Relaxed surfaces of BiLiO3 (C2/m)

Miller indices refer to the conventional cell with roughly a = 5.6 Å, b = 9.5 Å, c = 5.2 Å, beta = 113.9°. A slab's termination, or an adsorbate's site, needn't be the most stable one. Unless it was free, the lattice is the bulk crystal's, which may come from another functional.

A (001) slab (6 Bi, 6 Li and 18 O atoms), relaxed in r2SCAN+rVV10:
30
Lattice="5.5095 0 0 -2.6926 4.8068 0 0 0 27.2356" pbc="T T F"
Li 0.008 0.013 7.379
O 1.008 1.72 7.719
O 3.745 3.116 7.725
O 0.889 4.79 7.725
Bi 2.789 1.596 8.844
Bi 0.029 3.214 8.844
O 1.935 0.009 9.945
O -0.938 1.692 9.945
O 1.811 3.09 10.023
Li 0.042 0.072 10.506
Li 1.712 2.921 11.974
O 2.768 4.723 12.449
O 2.676 1.293 12.516
O -0.18 2.966 12.516
Bi 4.464 1.397 13.618
Bi -0.962 4.578 13.618
O 3.681 3.009 14.719
O 0.826 4.682 14.719
O 0.734 1.252 14.787
Li 1.79 3.054 15.261
Li 0.642 1.096 16.73
O 1.69 2.885 17.213
O 4.26 1.159 17.291
O -1.07 4.283 17.291
Bi 3.472 2.761 18.391
Bi 0.712 4.379 18.391
O 2.613 1.185 19.511
O -0.243 2.859 19.511
O 2.494 4.255 19.516
Li 0.677 1.155 19.856

A (001) slab (10 Bi, 10 Li and 30 O atoms), relaxed in r2SCAN+rVV10 with the first 18 atoms held:
50
Lattice="5.5095 0 0 -2.6926 4.8068 0 0 0 36.7434" pbc="T T F"
O 3.68 3.007 14.718
O 0.825 4.681 14.718
O 0.734 1.253 14.787
Li 1.791 3.056 15.252
Li 0.645 1.1 16.738
O 1.701 2.902 17.202
O 4.265 1.148 17.272
O -1.082 4.282 17.272
Bi 3.48 2.759 18.372
Bi 0.706 4.385 18.372
O 2.614 1.188 19.472
O -0.241 2.861 19.472
O 2.485 4.241 19.541
Li 0.725 1.236 20.006
Li 2.395 4.087 21.492
O 0.635 1.083 21.956
O 3.361 2.463 22.025
O 0.506 4.136 22.025
Li 0.008 0.013 7.379
O 1.008 1.72 7.719
O 3.745 3.116 7.725
O 0.889 4.79 7.725
Bi 2.789 1.596 8.844
Bi 0.029 3.214 8.844
O 1.935 0.009 9.945
O -0.938 1.692 9.945
O 1.811 3.09 10.023
Li 0.042 0.072 10.506
Li 1.712 2.921 11.974
O 2.768 4.723 12.449
O 2.676 1.293 12.516
O -0.18 2.966 12.516
Bi 4.464 1.397 13.618
Bi -0.962 4.578 13.618
Bi 2.415 0.939 23.126
Bi -0.361 2.566 23.126
O 4.203 1.043 24.227
O -1.144 4.177 24.227
O 1.418 2.42 24.295
Li 2.474 4.222 24.769
Li 1.327 2.264 26.238
O 2.375 4.053 26.721
O 2.307 0.644 26.798
O -0.565 2.327 26.798
Bi 4.089 0.74 27.899
Bi -1.353 3.93 27.899
O 0.361 0.617 29.024
O 3.298 2.353 29.019
O 0.441 4.027 29.019
Li 1.362 2.324 29.364
